Relaxed structures: Si/Si0.9375Ge0.0625 on Si0.75Ge0.25(001)

Each layer is strained to the substrate's lattice, and an alloy is one quasirandom cell.

A superlattice of the two layers (Ge2Si94), relaxed in r2SCAN:
96
Lattice="7.7584 0 0 0 7.7584 0 0 0 32.4021" pbc="T T T"
Si 3.879 -0.001 0.67
Si 0 3.881 0.672
Si 3.879 3.88 0.668
Si 0 7.756 0.673
Si 1.94 3.88 2.018
Si 5.818 3.88 2.018
Si 1.94 7.758 2.019
Si 5.818 7.758 2.019
Si 1.94 1.94 3.366
Si 5.819 1.94 3.366
Si 1.94 5.819 3.368
Si 5.818 5.819 3.368
Si 0 1.94 4.715
Si 3.879 1.94 4.715
Si 0 5.819 4.715
Si 3.879 5.819 4.716
Si 0 0 6.063
Si 3.879 0 6.064
Si 0 3.879 6.064
Si 3.879 3.879 6.064
Si 1.939 0 7.412
Si 5.819 0 7.412
Si 1.939 3.879 7.412
Si 5.819 3.879 7.412
Si 1.94 1.94 8.76
Si 5.819 1.94 8.761
Si 1.939 5.819 8.76
Si 5.819 5.819 8.761
Si 0 1.94 10.109
Si 3.879 1.94 10.109
Si 0 5.819 10.109
Si 3.879 5.819 10.109
Si 0 0 11.457
Si 3.879 0 11.457
Si 0 3.879 11.458
Si 3.879 3.879 11.457
Si 1.94 0 12.806
Si 5.819 0 12.806
Si 1.94 3.88 12.807
Si 5.819 3.88 12.806
Si 1.94 1.939 14.155
Si 5.819 1.939 14.154
Si 1.941 5.819 14.156
Si 5.818 5.819 14.155
Si -0.001 1.939 15.503
Si 3.88 1.939 15.503
Si -0.001 5.82 15.502
Si 3.88 5.82 15.502
Si 3.881 3.878 16.848
Si 7.756 3.879 16.849
Si 0 0 16.852
Si 3.88 0.001 16.851
Si 1.941 0 18.199
Si 5.818 0 18.201
Si 1.941 3.879 18.19
Si 5.818 3.879 18.2
Si 1.94 1.945 19.541
Si 1.941 5.813 19.543
Si 5.819 1.94 19.55
Si 5.818 5.819 19.551
Si 0.004 1.944 20.89
Si 3.875 1.944 20.897
Si 0.004 5.815 20.896
Si 3.875 5.815 20.898
Si 0.025 0.005 22.227
Si 3.855 0 22.235
Si 0.001 3.874 22.249
Si 3.878 3.879 22.256
Si 1.935 0.004 23.602
Ge 5.823 0.004 23.603
Si 1.935 3.875 23.603
Si 5.823 3.875 23.604
Si 1.915 5.818 24.941
Si 1.939 1.94 24.962
Si 5.819 1.964 24.983
Si 5.843 5.794 24.962
Si 0.004 1.944 26.321
Si 3.875 1.944 26.322
Si 0.004 5.814 26.32
Ge 3.875 5.815 26.321
Si 0 0.001 27.667
Si 3.879 0.025 27.689
Si 0.005 3.878 27.676
Si 3.874 3.855 27.697
Si 1.935 0.004 29.026
Si 5.823 0.004 29.026
Si 1.935 3.875 29.036
Si 5.823 3.875 29.027
Si 1.934 1.937 30.384
Si 5.824 1.939 30.38
Si 1.939 5.821 30.375
Si 5.819 5.819 30.371
Si -0.001 1.939 31.733
Si 3.88 1.939 31.724
Si -0.001 5.819 31.722
Si 3.88 5.819 31.722
